Relaxed point defects in Ga4Sb2SnTe (I-4)

Each is one defect in a periodic cell, named by the atoms that it adds and removes. Nearby atoms may have rearranged, and its site needn't be the most stable one. Unless it was free, the lattice is the bulk crystal's, which may come from another functional.

Te in place of one Sb atom (Ga64Sb31Sn16Te17, charge +1), relaxed in r2SCAN+rVV10:
128
Lattice="0 -12.3201 -12.2115 -12.3201 0 -12.2115 12.3201 0 -12.2115" pbc="T T T"
Te -3.083 -12.313 -33.564
Ga -1.478 -10.765 -31.952
Sb 3.082 -9.245 -30.516
Ga -4.604 -10.838 -29.068
Ga 1.56 -10.831 -29.059
Ga -1.55 -7.657 -29.076
Sb -3.073 -12.315 -27.474
Te -6.161 -9.241 -27.472
Te 0.006 -9.239 -27.465
Te 6.161 -9.245 -27.466
Sb -3.075 -6.168 -27.481
Ga -7.735 -10.815 -25.881
Ga -1.592 -10.802 -25.876
Ga 4.554 -10.798 -25.879
Ga -4.555 -7.683 -25.878
Ga 1.61 -7.681 -25.879
Ga -1.583 -4.661 -25.884
Sn -3.076 -9.244 -24.424
Sn 3.075 -9.246 -24.414
Sn 9.217 -9.222 -24.373
Sb 0 -6.18 -24.423
Sb 6.157 -6.166 -24.412
Sn 3.1 -3.101 -24.375
Ga -4.628 -10.723 -22.97
Ga 1.52 -10.735 -22.97
Ga 7.657 -10.745 -22.966
Ga -7.684 -7.752 -22.962
Ga -1.529 -7.762 -22.967
Ga 4.627 -7.759 -22.967
Ga -4.637 -4.573 -22.967
Ga 1.514 -4.593 -22.966
Ga -10.739 -10.657 -22.912
Ga -1.579 -1.662 -22.911
Te -3.075 -12.318 -21.369
Sb -6.154 -9.239 -21.377
Sb 0.007 -9.238 -21.378
Sb 6.155 -9.241 -21.368
Te -3.073 -6.16 -21.37
Te 3.083 -6.16 -21.359
Te 9.24 -6.158 -21.358
Te 3.089 -0.005 -21.353
Sb 12.302 -9.23 -21.346
Sb 0.025 -3.092 -21.349
Ga 4.675 -10.762 -19.774
Ga -7.629 -10.742 -19.763
Ga -1.48 -10.75 -19.786
Ga -10.823 -7.717 -19.759
Ga -4.682 -7.716 -19.777
Ga 1.478 -7.724 -19.775
Ga 7.636 -7.722 -19.773
Ga -7.631 -4.602 -19.778
Ga -1.492 -4.601 -19.763
Ga 4.688 -4.595 -19.773
Ga -4.684 -1.577 -19.76
Ga 1.483 -1.554 -19.743
Sn 6.158 -12.316 -18.312
Sb -3.083 -9.243 -18.331
Sb 3.08 -9.238 -18.322
Sb 9.229 -9.239 -18.314
Sn -6.161 -6.162 -18.314
Sn 0.004 -6.161 -18.314
Sn 6.158 -6.161 -18.311
Sn 12.314 -6.159 -18.313
Sb -3.082 -3.085 -18.303
Sb 3.085 -3.089 -18.314
Sb 9.236 -3.088 -18.319
Sn 0 -0.002 -18.284
Sn 6.161 -0.006 -18.313
Ga -4.61 -10.822 -16.872
Ga 1.546 -10.835 -16.89
Ga -7.711 -7.645 -16.861
Ga -1.572 -7.643 -16.877
Ga 4.6 -7.647 -16.864
Ga -10.752 -4.68 -16.871
Ga -4.61 -4.682 -16.859
Ga 1.549 -4.67 -16.861
Ga 7.717 -4.679 -16.86
Ga -7.713 -1.506 -16.875
Ga -1.56 -1.495 -16.85
Ga 4.6 -1.485 -16.863
Sb 3.092 -12.3 -15.291
Te 0.005 -9.238 -15.27
Sb -9.236 -6.161 -15.265
Sb -3.077 -6.16 -15.264
Sb 3.081 -6.155 -15.269
Te -6.153 -3.079 -15.255
Te 0.004 -3.082 -15.253
Te 6.161 -3.082 -15.263
Sb 3.082 -0.002 -15.261
Ga -1.679 -10.736 -13.723
Ga -4.563 -7.674 -13.673
Ga 1.587 -7.656 -13.67
Ga -7.752 -4.646 -13.673
Ga -1.605 -4.636 -13.668
Ga 4.559 -4.638 -13.666
Ga -10.641 -1.574 -13.714
Ga -4.547 -1.52 -13.67
Ga 1.599 -1.515 -13.665
Ga 7.74 -1.508 -13.673
Te -0.003 -12.317 -12.231
Sn 3.097 -9.225 -12.25
Sb -0.007 -6.15 -12.21
Sb 6.159 -6.165 -12.221
Sn -3.078 -3.078 -12.203
Sn 3.074 -3.081 -12.212
Sn 9.225 -3.096 -12.25
Sb -6.141 -0.004 -12.212
Sb -0.002 -0.005 -12.211
Sb 6.14 -0.007 -12.214
Ga -4.632 -4.567 -10.759
Ga 1.525 -4.565 -10.76
Ga -7.662 -1.583 -10.751
Ga -1.525 -1.592 -10.756
Ga 4.626 -1.604 -10.755
Ga -1.519 -7.735 -10.748
Te 3.079 -6.16 -9.157
Sb -6.148 -3.079 -9.156
Sb 0.003 -3.079 -9.167
Sb 6.165 -3.079 -9.165
Te 3.084 -0.001 -9.158
Ga -1.474 -4.591 -7.565
Ga -4.669 -1.555 -7.562
Ga 1.487 -1.566 -7.575
Sb 3.079 -3.087 -6.12
Sn -0.001 -0.001 -6.13
Ga -1.548 -1.49 -4.681
Te 0.002 -3.078 -3.057
Sb -3.086 -0.021 -3.08

Sb in place of one Te atom (Ga64Sb33Sn16Te15, charge -1), relaxed in r2SCAN+rVV10:
128
Lattice="0 -12.3201 -12.2115 -12.3201 0 -12.2115 12.3201 0 -12.2115" pbc="T T T"
Sb 0.001 -9.238 -33.568
Ga -1.476 -10.765 -31.965
Sn 0.034 -12.308 -30.512
Sb 3.072 -9.255 -30.526
Ga -4.592 -10.831 -29.086
Ga 1.507 -10.772 -29.022
Ga -1.51 -7.71 -29.019
Sb -3.074 -12.307 -27.468
Sb 3.065 -12.311 -27.493
Te -6.156 -9.239 -27.476
Sb -0.002 -9.241 -27.471
Te 6.156 -9.241 -27.476
Sb -3.066 -6.17 -27.49
Sb 3.073 -6.17 -27.463
Te 0.001 -3.085 -27.474
Ga -7.757 -10.798 -25.879
Ga -1.538 -10.754 -25.943
Ga 4.536 -10.797 -25.877
Ga -4.536 -7.683 -25.873
Ga 1.536 -7.727 -25.944
Ga -1.598 -4.658 -25.872
Sb -0.022 -12.312 -24.428
Sb 6.148 -12.317 -24.429
Sn -3.065 -9.279 -24.435
Sn -9.243 -9.241 -24.418
Sn 3.061 -9.204 -24.437
Sn 9.237 -9.24 -24.42
Sb -6.156 -6.168 -24.428
Sb 0.02 -6.171 -24.429
Sn -3.079 -3.085 -24.423
Sn 3.081 -3.083 -24.42
Ga -10.804 -10.724 -22.967
Ga -4.641 -10.718 -22.973
Ga 1.526 -10.723 -22.995
Ga 7.675 -10.727 -22.975
Ga -7.685 -7.753 -22.969
Ga -1.525 -7.761 -22.994
Ga 4.633 -7.763 -22.973
Ga -4.636 -4.571 -22.972
Ga 1.515 -4.568 -22.976
Ga -1.528 -1.596 -22.97
Te 3.077 -12.319 -21.374
Te 9.24 -12.315 -21.371
Sb -6.162 -9.24 -21.37
Sb 0.002 -9.24 -21.381
Sb 6.159 -9.238 -21.371
Te -3.074 -6.167 -21.373
Te 3.085 -6.156 -21.369
Sb 0.002 -3.081 -21.374
Ga -7.643 -10.75 -19.77
Ga -1.475 -10.755 -19.776
Ga 4.677 -10.76 -19.776
Ga -4.681 -7.719 -19.775
Ga 1.478 -7.722 -19.777
Ga 7.643 -7.728 -19.773
Ga -7.639 -4.598 -19.776
Ga -1.48 -4.598 -19.775
Ga 4.683 -4.596 -19.769
Ga -4.679 -1.557 -19.774
Ga 1.473 -1.559 -19.776
Ga -10.843 -7.712 -19.749
Sn 6.158 -12.316 -18.313
Sb -3.084 -9.245 -18.321
Sb 3.075 -9.242 -18.319
Sb 9.248 -9.224 -18.317
Sn -6.164 -6.163 -18.312
Sn 0 -6.161 -18.315
Sn 6.164 -6.161 -18.313
Sn 12.283 -6.172 -18.295
Sb -3.075 -3.075 -18.322
Sb 3.079 -3.076 -18.321
Sb 9.237 -3.085 -18.316
Sn 6.151 -0.001 -18.312
Ga -4.609 -10.836 -16.864
Ga 1.557 -10.841 -16.864
Ga -7.733 -7.647 -16.87
Ga -1.561 -7.649 -16.871
Ga 4.602 -7.646 -16.866
Ga -10.767 -4.695 -16.867
Ga -4.6 -4.674 -16.871
Ga 1.555 -4.67 -16.866
Ga 7.722 -4.682 -16.853
Ga -7.72 -1.492 -16.875
Ga -1.556 -1.465 -16.874
Ga 4.595 -1.483 -16.854
Sb -3.082 -12.318 -15.262
Te 0.005 -9.237 -15.264
Sb -3.079 -6.16 -15.267
Sb 3.082 -6.154 -15.265
Te -6.156 -3.08 -15.268
Te -0.002 -3.076 -15.265
Te 6.165 -3.079 -15.265
Sb -9.235 -0.002 -15.265
Ga -1.598 -10.799 -13.667
Ga -4.564 -7.679 -13.67
Ga 1.603 -7.673 -13.665
Ga -7.763 -4.643 -13.678
Ga -1.602 -4.636 -13.669
Ga 4.565 -4.637 -13.663
Ga -10.719 -1.522 -13.669
Ga -4.552 -1.513 -13.677
Ga 1.594 -1.502 -13.664
Ga 7.758 -1.516 -13.661
Sb -6.166 -6.16 -12.215
Sb -0.008 -6.161 -12.214
Sn -3.082 -3.076 -12.207
Sn 3.072 -3.077 -12.214
Sb -6.157 -0.002 -12.217
Ga -1.522 -7.761 -10.754
Ga -4.638 -4.569 -10.764
Ga 1.519 -4.566 -10.761
Ga -7.682 -1.594 -10.763
Ga -1.52 -1.59 -10.759
Ga 4.635 -1.598 -10.76
Te -3.08 -6.158 -9.159
Te 3.077 -6.161 -9.157
Sb -6.155 -3.076 -9.159
Sb -0.002 -3.077 -9.16
Sb 6.164 -3.079 -9.161
Te -9.236 0 -9.16
Te -3.082 0.001 -9.155
Ga -1.473 -4.597 -7.56
Ga -4.678 -1.557 -7.554
Ga 1.479 -1.561 -7.563
Sb 3.072 -3.088 -6.11
Sn -0.005 -0.003 -6.101
Ga -1.562 -1.49 -4.649
Sb -0.001 -0.003 -0.003
